Relaxed structures: Fm-3m CaO(100) on Pcca BiGaO3(001)

5 cells of CaO(100) on 2 of BiGaO3(001), with [031] along [1-10]; the film is strained by +1.0% and −4.0% in the plane and +1.0% along its normal. The learned potential PET-MAD placed the film on the substrate, for up to three pairs of terminations. DFT then relaxed up to 6 Å on each side of the interface, with the rest of the substrate held and the rest of the film rigid, and the same atoms of each slab alone.

The interface (16 Bi, 40 Ca, 16 Ga and 88 O atoms), relaxed in r2SCAN+rVV10:
160
Lattice="5.1431 5.4134 0 -5.1431 5.4134 0 0 0 51.84" pbc="T T F"
O -1.746 3.028 6.581
O -1.746 8.441 6.581
Bi -0.274 4.145 7.591
Bi -0.274 9.559 7.591
Ga -2.434 7.453 7.922
Ga 2.709 7.453 7.922
O 0.915 2.176 8.238
O 0.915 7.589 8.238
O -1.512 5.956 8.51
O 3.631 5.956 8.51
O -1.524 3.261 9.207
O -1.524 8.675 9.207
O -4.262 4.848 9.702
O 0.881 4.848 9.702
Bi -0.081 1.34 10.009
Bi -0.081 6.753 10.009
Ga -2.691 4.161 10.351
Ga 2.452 4.161 10.351
O 1.88 2.678 11.365
O -1.83 5.403 11.425
O 3.313 5.403 11.425
O 1.88 8.091 11.365
Ga -2.572 6.767 12.477
Ga 2.572 6.767 12.477
Bi 0 4.06 12.743
Bi 0 9.473 12.743
O -1.187 2.194 13.364
O -3.956 5.926 13.364
O 1.187 5.926 13.364
O -1.187 7.608 13.364
O 1.187 3.219 14.371
O -1.187 4.901 14.371
O 3.956 4.901 14.371
O 1.187 8.632 14.371
Bi 0 1.353 14.993
Bi 0 6.767 14.993
Ga -2.572 4.06 15.258
Ga 2.572 4.06 15.258
O -1.854 2.707 16.337
O -3.289 5.413 16.337
O 1.854 5.413 16.337
O -1.854 8.12 16.337
Ga -2.572 6.767 17.416
Ga 2.572 6.767 17.416
Bi 0 4.06 17.681
Bi 0 9.473 17.681
O 1.187 2.194 18.303
O -1.187 5.926 18.303
O 3.956 5.926 18.303
O 1.187 7.608 18.303
O -1.187 3.219 19.31
O -3.956 4.901 19.31
O 1.187 4.901 19.31
O -1.187 8.632 19.31
Bi 0 1.353 19.932
Bi 0 6.767 19.932
Ga -2.572 4.06 20.197
Ga 2.572 4.06 20.197
O 1.791 2.732 21.245
O -1.902 5.411 21.293
O 3.343 5.381 21.262
O 1.871 8.132 21.31
Ga 2.726 6.818 22.302
Ga -2.52 6.879 22.292
Bi 0.025 4.169 22.62
Bi 0.015 9.335 22.824
O -0.892 2.171 23.029
O -0.989 7.489 23.043
O -3.679 5.93 23.426
O 1.525 5.923 23.371
O 1.475 3.257 24.075
O -0.938 4.777 24.461
O 1.378 8.697 24.453
O 4.144 4.883 24.551
Ga -2.734 4.764 24.733
Ga 2.329 4.82 24.661
Bi 0.327 1.599 24.936
Bi -0.085 6.827 25.45
O -3.007 6.097 25.944
O 1.451 5.522 26.081
O -0.252 7.174 27.706
Ca 0.831 4.934 28.235
Ca -2.395 6.053 28.171
Ca 1.855 8.242 28.313
Ca -1.298 9.397 28.279
Ca -0.242 1.738 28.434
O 1.818 2.832 28.412
O -1.276 3.901 28.357
O -4.398 4.943 28.458
O 2.88 6.107 28.509
Ca 1.82 2.83 30.729
Ca -1.277 3.933 30.712
Ca -4.353 4.987 30.737
O 0.762 5.027 30.723
O -2.279 6.089 30.716
O 1.785 8.226 30.703
O -1.258 9.281 30.715
O -0.24 1.758 30.762
Ca 2.837 6.069 30.756
Ca -0.255 7.149 30.791
Ca -0.246 1.747 33.145
O 1.812 2.829 33.145
O -1.274 3.912 33.145
O -4.36 4.995 33.145
Ca 0.783 4.995 33.145
Ca -2.303 6.077 33.145
O 2.84 6.077 33.145
O -0.246 7.16 33.145
Ca 1.812 8.243 33.145
Ca -1.274 9.325 33.145
O -0.246 1.747 35.565
Ca 1.812 2.829 35.565
Ca -1.274 3.912 35.565
Ca -4.36 4.995 35.565
O 0.783 4.995 35.565
O -2.303 6.077 35.565
Ca 2.84 6.077 35.565
Ca -0.246 7.16 35.565
O 1.812 8.243 35.565
O -1.274 9.325 35.565
Ca -0.246 1.747 37.984
O 1.812 2.829 37.984
O -1.274 3.912 37.984
O -4.36 4.995 37.984
Ca 0.783 4.995 37.984
Ca -2.303 6.077 37.984
O 2.84 6.077 37.984
O -0.246 7.16 37.984
Ca 1.812 8.243 37.984
Ca -1.274 9.325 37.984
O -0.246 1.747 40.404
Ca 1.812 2.829 40.404
Ca -1.274 3.912 40.404
Ca -4.36 4.995 40.404
O 0.783 4.995 40.404
O -2.303 6.077 40.404
Ca 2.84 6.077 40.404
Ca -0.246 7.16 40.404
O 1.812 8.243 40.404
O -1.274 9.325 40.404
Ca -0.243 1.749 42.813
O 1.811 2.83 42.801
O -1.274 3.913 42.801
O -4.36 4.995 42.801
Ca 0.785 4.997 42.813
Ca -2.301 6.079 42.813
O 2.84 6.078 42.801
O -0.246 7.161 42.801
Ca 1.814 8.245 42.813
Ca -1.272 9.328 42.813
O -0.246 1.745 45.167
Ca 1.811 2.829 45.206
Ca -1.274 3.912 45.206
Ca -4.36 4.995 45.206
O 0.783 4.993 45.167
O -2.303 6.076 45.167
Ca 2.84 6.077 45.206
Ca -0.246 7.16 45.206
O 1.811 8.241 45.167
O -1.275 9.324 45.167

The strained slab of Fm-3m CaO(100) alone (40 Ca and 40 O atoms), relaxed in r2SCAN+rVV10:
80
Lattice="5.1431 5.4134 0 -5.1431 5.4134 0 0 0 30.24" pbc="T T F"
Ca -0.237 1.772 6.703
O 1.82 2.854 6.727
O -1.266 3.937 6.727
O -4.351 5.019 6.727
Ca 0.792 5.02 6.703
Ca -2.294 6.102 6.703
O 2.849 6.102 6.727
O -0.237 7.185 6.727
Ca 1.82 8.268 6.703
Ca -1.266 9.35 6.703
O -0.237 1.772 9.074
Ca 1.82 2.854 9.084
Ca -1.266 3.937 9.084
Ca -4.351 5.02 9.084
O 0.792 5.02 9.074
O -2.294 6.103 9.074
Ca 2.849 6.102 9.084
Ca -0.237 7.185 9.084
O 1.82 8.268 9.074
O -1.266 9.351 9.074
Ca -0.237 1.772 11.488
O 1.821 2.855 11.488
O -1.265 3.937 11.488
O -4.351 5.02 11.488
Ca 0.792 5.02 11.488
Ca -2.294 6.103 11.488
O 2.849 6.103 11.488
O -0.237 7.185 11.488
Ca 1.821 8.268 11.488
Ca -1.265 9.351 11.488
O -0.237 1.772 13.907
Ca 1.821 2.855 13.907
Ca -1.265 3.937 13.907
Ca -4.351 5.02 13.907
O 0.792 5.02 13.907
O -2.294 6.103 13.907
Ca 2.849 6.103 13.907
Ca -0.237 7.185 13.907
O 1.821 8.268 13.907
O -1.265 9.351 13.907
Ca -0.237 1.772 16.327
O 1.821 2.855 16.327
O -1.265 3.937 16.327
O -4.351 5.02 16.327
Ca 0.792 5.02 16.327
Ca -2.294 6.103 16.327
O 2.849 6.103 16.327
O -0.237 7.185 16.327
Ca 1.821 8.268 16.327
Ca -1.265 9.351 16.327
O -0.237 1.772 18.747
Ca 1.821 2.855 18.747
Ca -1.265 3.937 18.747
Ca -4.351 5.02 18.747
O 0.792 5.02 18.747
O -2.294 6.103 18.747
Ca 2.849 6.103 18.747
Ca -0.237 7.185 18.747
O 1.821 8.268 18.747
O -1.265 9.351 18.747
O 1.82 2.855 21.144
O -1.266 3.938 21.144
O -4.351 5.02 21.144
O 2.849 6.103 21.144
O -0.237 7.186 21.144
Ca -0.235 1.774 21.155
Ca 0.794 5.022 21.155
Ca -2.292 6.104 21.155
Ca 1.823 8.27 21.155
Ca -1.263 9.353 21.155
O -0.237 1.77 23.51
Ca 1.82 2.854 23.549
Ca -1.266 3.937 23.549
Ca -4.351 5.02 23.549
O 0.791 5.018 23.51
O -2.294 6.101 23.51
Ca 2.849 6.102 23.549
Ca -0.237 7.185 23.549
O 1.82 8.266 23.51
O -1.266 9.349 23.51
